Relaxed surfaces of Mo4N3 (Imm2)

Miller indices refer to the conventional cell with roughly a = 2.9 Å, b = 7.1 Å, c = 7.5 Å. A slab's termination, or an adsorbate's site, needn't be the most stable one. Unless it was free, the lattice is the bulk crystal's, which may come from another functional.

A (110) slab with Mo4N2 beyond the crystal's formula (16 Mo and 11 N atoms), relaxed in r2SCAN:
27
Lattice="5.3543 0 0 0.1119 5.3532 0 0 0 24.1148" pbc="T T F"
N 1.842 0.764 7.438
Mo 0.883 2.565 7.707
Mo 3.471 1.868 8.081
Mo 0.189 5.325 8.214
Mo 2.819 4.592 8.593
N 4.701 3.464 8.836
N 2.046 2.691 9.374
N 1.302 5.295 9.949
Mo 0.101 1.933 10.194
Mo 2.789 1.126 10.719
Mo 4.72 4.609 10.719
Mo 2.036 3.797 11.266
N 3.969 2.696 11.53
N 1.271 1.886 12.057
N 0.516 4.559 12.584
Mo 4.699 1.16 12.849
Mo 1.999 0.352 13.396
Mo 3.942 3.848 13.396
Mo 1.248 3.056 13.921
N 3.216 1.926 14.165
N 0.45 1.128 14.74
N 5.087 3.842 15.279
Mo 3.887 0.395 15.521
Mo 3.209 3.039 15.901
Mo 1.355 5.038 16.034
Mo 0.6 2.288 16.408
N 2.38 1.291 16.677

A (110) slab with N2 beyond the crystal's formula (16 Mo and 14 N atoms), relaxed in r2SCAN:
30
Lattice="5.3543 0 0 0.1119 5.3532 0 0 0 26.7636" pbc="T T F"
N 2.82 0.399 7.346
Mo 3.404 1.953 8.299
Mo 2.747 4.569 8.718
N 4.493 3.492 9.01
N 1.909 2.658 9.419
N 1.218 5.276 9.997
Mo 5.347 1.972 10.116
Mo 2.689 1.128 10.731
Mo 4.717 4.618 10.697
Mo 1.961 3.79 11.306
N 3.955 2.711 11.518
N 1.239 1.888 12.079
N 0.469 4.57 12.6
Mo 4.687 1.201 12.823
Mo 1.974 0.406 13.382
Mo 3.92 3.886 13.382
Mo 1.235 3.064 13.941
N 3.197 1.998 14.163
N 0.508 1.172 14.684
N 5.095 3.827 15.245
Mo 3.946 0.49 15.458
Mo 1.349 5.06 16.032
Mo 3.172 3.106 16.067
Mo 0.45 2.421 16.647
N 2.475 1.265 16.766
N 5.079 0.518 17.344
N 4.303 3.306 17.754
Mo 3.263 5.073 18.046
Mo 0.51 4.362 18.465
N 2.075 4.913 19.417

A (110) slab (32 Mo and 24 N atoms), relaxed in r2SCAN:
56
Lattice="7.4926 0 0 0 7.6509 0 0 0 25.175" pbc="T T F"
N 0.535 3.437 7.478
N 3.065 1.989 7.945
N 6.698 5.865 7.991
Mo 4.95 1.398 8.24
Mo 1.236 5.174 8.19
Mo 2.639 0.067 8.62
Mo 6.407 3.868 8.584
Mo 3.7 3.816 8.761
Mo 7.424 7.583 8.754
Mo 1.308 2.448 9.012
Mo 5.036 6.258 9.13
N 2.9 5.714 9.346
N 6.674 1.84 9.378
N 4.23 0.479 9.906
N 0.485 4.346 9.926
N 2.873 3.019 10.477
N 6.61 6.845 10.49
Mo 5.059 2.405 10.711
Mo 1.299 6.23 10.743
Mo 7.474 1.076 11.248
Mo 2.6 1.051 11.256
Mo 3.729 4.874 11.268
Mo 6.344 4.873 11.258
Mo 1.281 3.537 11.79
Mo 5.027 7.362 11.8
N 6.647 2.92 12.059
N 2.89 6.744 12.057
N 4.2 1.598 12.587
N 0.444 5.423 12.587
N 6.647 0.276 13.116
N 2.89 4.103 13.118
Mo 5.027 3.485 13.375
Mo 1.281 7.31 13.385
Mo 2.6 2.145 13.919
Mo 7.474 2.12 13.927
Mo 3.729 5.973 13.907
Mo 6.344 5.974 13.917
Mo 1.299 4.617 14.432
Mo 5.059 0.791 14.464
N 2.873 0.177 14.698
N 6.61 4.002 14.685
N 0.485 6.501 15.249
N 4.23 2.717 15.269
N 6.674 1.356 15.797
N 2.9 5.133 15.829
Mo 5.036 4.589 16.045
Mo 1.308 0.748 16.163
Mo 7.424 3.264 16.421
Mo 3.7 7.03 16.414
Mo 2.639 3.129 16.555
Mo 6.407 6.979 16.591
Mo 4.95 1.798 16.935
Mo 1.236 5.673 16.985
N 3.065 1.207 17.23
N 6.698 4.982 17.184
N 0.535 7.41 17.697

A (110) slab (32 Mo and 24 N atoms), relaxed in r2SCAN:
56
Lattice="7.4926 0 0 0 7.6509 0 0 0 26.2351" pbc="T T F"
N 2.698 4.669 7.54
N 2.984 1.894 8.488
N 6.732 5.821 8.5
Mo 1.21 5.241 8.695
Mo 4.983 1.423 8.796
Mo 3.54 3.836 8.886
Mo 2.669 0.029 9.172
Mo 6.4 3.881 9.158
Mo 7.408 7.617 9.276
Mo 1.338 2.426 9.685
Mo 5.06 6.257 9.684
N 6.698 1.882 9.917
N 2.962 5.686 9.956
N 0.502 4.335 10.439
N 4.255 0.501 10.453
N 2.92 3.063 10.986
N 6.641 6.843 11.021
Mo 5.081 2.395 11.258
Mo 1.307 6.228 11.259
Mo 0.009 1.046 11.792
Mo 2.621 1.074 11.766
Mo 3.745 4.918 11.836
Mo 6.353 4.875 11.785
Mo 1.315 3.536 12.313
Mo 5.05 7.368 12.336
N 6.661 2.93 12.592
N 2.904 6.779 12.579
N 4.219 1.598 13.118
N 0.468 5.423 13.118
N 6.661 0.266 13.643
N 2.904 4.068 13.656
Mo 5.05 3.479 13.899
Mo 1.315 7.311 13.922
Mo 0.009 2.15 14.443
Mo 3.745 5.929 14.399
Mo 2.621 2.122 14.469
Mo 6.353 5.972 14.451
Mo 5.081 0.801 14.977
Mo 1.307 4.619 14.976
N 2.92 0.133 15.249
N 6.641 4.004 15.214
N 4.255 2.695 15.782
N 0.502 6.511 15.796
N 6.698 1.314 16.318
N 2.962 5.161 16.279
Mo 1.338 0.771 16.55
Mo 5.06 4.59 16.552
Mo 7.408 3.23 16.96
Mo 2.669 3.167 17.063
Mo 6.4 6.966 17.077
Mo 3.54 7.011 17.35
Mo 4.983 1.773 17.439
Mo 1.21 5.606 17.541
N 2.984 1.302 17.747
N 6.732 5.026 17.735
N 2.698 6.177 18.695

A (110) slab with N beyond the crystal's formula (16 Mo and 13 N atoms), relaxed in r2SCAN:
29
Lattice="5.3543 0 0 0.1119 5.3532 0 0 0 25.175" pbc="T T F"
N 2.653 3.317 7.474
N 1.756 0.735 7.979
Mo 0.927 2.597 8.186
Mo 3.461 1.856 8.584
Mo 0.047 0.003 8.775
Mo 2.797 4.547 9.04
N 4.743 3.441 9.365
N 2.038 2.657 9.926
N 1.3 5.288 10.49
Mo 0.108 1.923 10.734
Mo 2.783 1.122 11.264
Mo 4.718 4.581 11.26
Mo 2.047 3.792 11.799
N 3.982 2.707 12.056
N 1.281 1.876 12.587
N 0.505 4.546 13.119
Mo 4.703 1.149 13.376
Mo 2.003 0.358 13.911
Mo 3.97 3.849 13.915
Mo 1.258 3.049 14.441
N 3.223 1.928 14.685
N 0.484 1.135 15.249
N 5.109 3.8 15.81
Mo 3.932 0.416 16.135
Mo 3.179 3.07 16.4
Mo 1.366 5.048 16.591
Mo 0.567 2.245 16.989
N 2.411 1.376 17.196
N 5.165 0.534 17.701

A (110) slab with N2 beyond the crystal's formula (32 Mo and 26 N atoms), relaxed in r2SCAN:
58
Lattice="7.4926 0 0 0 7.6509 0 0 0 26.2351" pbc="T T F"
N 2.637 4.593 7.586
N 4.268 7.264 8.04
N 2.911 1.967 8.542
N 6.795 5.811 8.508
Mo 1.326 5.206 8.649
Mo 4.961 1.366 8.728
Mo 2.645 0.035 9.134
Mo 3.633 3.808 9.118
Mo 6.389 3.949 9.173
Mo 7.439 7.634 9.281
Mo 5.053 6.304 9.56
Mo 1.299 2.453 9.693
N 6.656 1.901 9.857
N 2.919 5.698 9.985
N 4.249 0.545 10.47
N 0.496 4.34 10.475
N 2.913 3.059 10.984
N 6.645 6.85 11.018
Mo 5.075 2.402 11.272
Mo 1.299 6.244 11.277
Mo 0.008 1.033 11.776
Mo 2.628 1.068 11.784
Mo 3.739 4.905 11.783
Mo 6.357 4.87 11.789
Mo 1.3 3.545 12.32
Mo 5.047 7.372 12.323
N 6.661 2.91 12.586
N 2.909 6.752 12.6
N 4.208 1.598 13.118
N 0.454 5.423 13.118
N 6.661 0.286 13.649
N 2.909 4.095 13.636
Mo 5.047 3.475 13.913
Mo 1.3 7.302 13.916
Mo 6.357 5.977 14.446
Mo 2.628 2.128 14.451
Mo 0.008 2.163 14.459
Mo 3.739 5.942 14.452
Mo 5.075 0.794 14.964
Mo 1.299 4.603 14.959
N 6.645 3.997 15.217
N 2.913 0.137 15.251
N 4.249 2.651 15.765
N 0.496 6.507 15.76
N 2.919 5.149 16.25
N 6.656 1.295 16.378
Mo 1.299 0.743 16.542
Mo 5.053 4.543 16.675
Mo 7.439 3.213 16.954
Mo 2.645 3.161 17.101
Mo 6.389 6.898 17.062
Mo 3.633 7.039 17.117
Mo 4.961 1.83 17.507
Mo 1.326 5.641 17.587
N 2.911 1.229 17.693
N 6.795 5.036 17.727
N 4.268 3.583 18.195
N 2.637 6.254 18.649

A (110) slab with Mo2N2 beyond the crystal's formula (34 Mo and 26 N atoms), relaxed in r2SCAN:
60
Lattice="7.4926 0 0 0 7.6509 0 0 0 26.7436" pbc="T T F"
Mo 4.771 5.272 7.631
N 2.867 4.887 7.717
N 4.312 7.175 8.205
N 6.763 5.843 8.641
N 2.926 1.992 8.78
Mo 1.333 5.232 8.877
Mo 4.969 1.355 8.979
Mo 2.662 0.038 9.376
Mo 3.661 3.813 9.374
Mo 6.372 3.871 9.377
Mo 7.466 7.64 9.519
Mo 1.316 2.454 9.929
Mo 5.08 6.326 9.935
N 6.659 1.887 10.125
N 2.87 5.706 10.236
N 4.24 0.52 10.733
N 0.503 4.355 10.677
N 2.88 3.025 11.291
N 6.67 6.854 11.275
Mo 5.065 2.39 11.517
Mo 1.291 6.24 11.504
Mo 0.005 1.046 12.038
Mo 2.616 1.064 12.04
Mo 3.735 4.885 12.028
Mo 6.36 4.862 12.035
Mo 1.291 3.544 12.573
Mo 5.044 7.373 12.606
N 6.654 2.916 12.836
N 2.906 6.741 12.849
N 4.209 1.598 13.372
N 0.457 5.423 13.372
N 6.654 0.28 13.908
N 2.906 4.106 13.894
Mo 5.044 3.474 14.138
Mo 1.291 7.303 14.171
Mo 2.616 2.132 14.704
Mo 0.005 2.15 14.706
Mo 3.735 5.962 14.716
Mo 6.36 5.985 14.709
Mo 5.065 0.806 15.226
Mo 1.291 4.607 15.24
N 2.88 0.171 15.453
N 6.67 3.993 15.468
N 4.24 2.677 16.011
N 0.503 6.491 16.067
N 2.87 5.141 16.508
N 6.659 1.309 16.619
Mo 1.316 0.742 16.815
Mo 5.08 4.521 16.809
Mo 7.466 3.207 17.224
Mo 2.662 3.158 17.367
Mo 3.661 7.034 17.37
Mo 6.372 6.976 17.367
Mo 4.969 1.841 17.765
Mo 1.333 5.615 17.867
N 2.926 1.204 17.964
N 6.763 5.004 18.103
N 4.312 3.672 18.538
N 2.867 5.96 19.026
Mo 4.771 5.575 19.112

A (110) slab with Mo2N3 beyond the crystal's formula (30 Mo and 24 N atoms), relaxed in r2SCAN:
54
Lattice="7.4926 0 0 0 7.6509 0 0 0 25.175" pbc="T T F"
N 0.447 3.5 7.503
N 2.966 2.002 8.025
N 6.714 5.968 8.041
Mo 1.179 5.231 8.176
Mo 2.696 0.244 8.608
Mo 6.378 3.836 8.618
Mo 3.696 3.82 8.725
Mo 0.013 0.011 8.834
Mo 1.265 2.533 9.081
N 2.942 5.72 9.242
Mo 5.081 6.284 9.209
N 6.701 1.874 9.431
N 0.485 4.411 9.948
N 4.228 0.501 9.985
N 2.882 3.028 10.466
N 6.621 6.898 10.548
Mo 5.037 2.361 10.674
Mo 1.303 6.264 10.752
Mo 3.731 4.86 11.193
Mo 2.613 1.044 11.253
Mo 7.458 1.113 11.287
Mo 6.338 4.895 11.258
Mo 1.288 3.568 11.793
Mo 5.003 7.379 11.825
N 6.615 2.926 12.031
N 2.909 6.73 12.072
N 4.177 1.598 12.587
N 0.461 5.423 12.587
N 6.615 0.27 13.144
N 2.909 4.117 13.103
Mo 5.003 3.468 13.35
Mo 1.288 7.279 13.382
Mo 7.458 2.083 13.888
Mo 2.613 2.152 13.922
Mo 6.338 5.952 13.917
Mo 3.731 5.987 13.982
Mo 1.303 4.583 14.423
Mo 5.037 0.835 14.501
N 6.621 3.949 14.627
N 2.882 0.168 14.709
N 4.228 2.695 15.19
N 0.485 6.436 15.227
N 6.701 1.322 15.744
N 2.942 5.127 15.933
Mo 5.081 4.563 15.966
Mo 1.265 0.663 16.094
Mo 0.013 3.185 16.341
Mo 3.696 7.027 16.45
Mo 2.696 2.953 16.567
Mo 6.378 7.011 16.557
Mo 1.179 5.616 16.999
N 6.714 4.879 17.134
N 2.966 1.194 17.15
N 0.447 7.347 17.672

A (110) slab with Mo2N beyond the crystal's formula (38 Mo and 28 N atoms), relaxed in r2SCAN:
66
Lattice="7.4926 0 0 0 7.6509 0 0 0 26.7636" pbc="T T F"
N 3.005 2.059 7.49
N 6.617 5.846 7.492
Mo 4.926 1.443 7.703
Mo 2.646 0.025 8.138
Mo 6.441 4.038 8.091
Mo 7.421 7.608 8.186
Mo 3.764 3.843 8.309
Mo 1.339 2.442 8.676
Mo 5.015 6.33 8.65
N 6.713 1.867 8.751
N 2.959 5.728 8.844
N 4.234 0.554 9.408
N 0.482 4.327 9.437
N 2.883 3.066 10.005
N 6.641 6.864 9.954
Mo 5.065 2.436 10.2
Mo 1.306 6.191 10.153
Mo 7.479 1.046 10.685
Mo 2.601 1.064 10.723
Mo 6.362 4.876 10.718
Mo 3.715 4.918 10.768
Mo 1.268 3.554 11.274
Mo 5.036 7.393 11.276
N 6.655 2.917 11.533
N 2.883 6.749 11.513
N 4.206 1.603 12.035
N 0.441 5.414 12.05
N 6.644 0.28 12.59
N 2.878 4.103 12.613
Mo 5.033 3.476 12.845
Mo 1.279 7.286 12.818
Mo 2.599 2.131 13.382
Mo 7.481 2.131 13.382
Mo 3.738 5.956 13.382
Mo 6.356 5.956 13.382
Mo 5.033 0.786 13.918
Mo 1.279 4.626 13.946
N 2.878 0.158 14.151
N 6.644 3.981 14.174
N 4.206 2.658 14.729
N 0.441 6.498 14.713
N 6.655 1.345 15.231
N 2.883 5.163 15.25
Mo 1.268 0.707 15.49
Mo 5.036 4.52 15.488
Mo 2.601 3.197 16.04
Mo 3.715 6.995 15.996
Mo 6.362 7.036 16.046
Mo 7.479 3.215 16.078
Mo 5.065 1.825 16.564
Mo 1.306 5.722 16.611
N 2.883 1.195 16.758
N 6.641 5.048 16.81
N 0.482 7.585 17.326
N 4.234 3.708 17.356
N 2.959 6.185 17.919
N 6.713 2.395 18.012
Mo 1.339 1.82 18.088
Mo 5.015 5.583 18.113
Mo 3.764 0.418 18.455
Mo 2.646 4.237 18.625
Mo 7.421 4.305 18.578
Mo 6.441 0.224 18.673
Mo 4.926 2.819 19.061
N 3.005 2.203 19.274
N 6.617 6.066 19.272
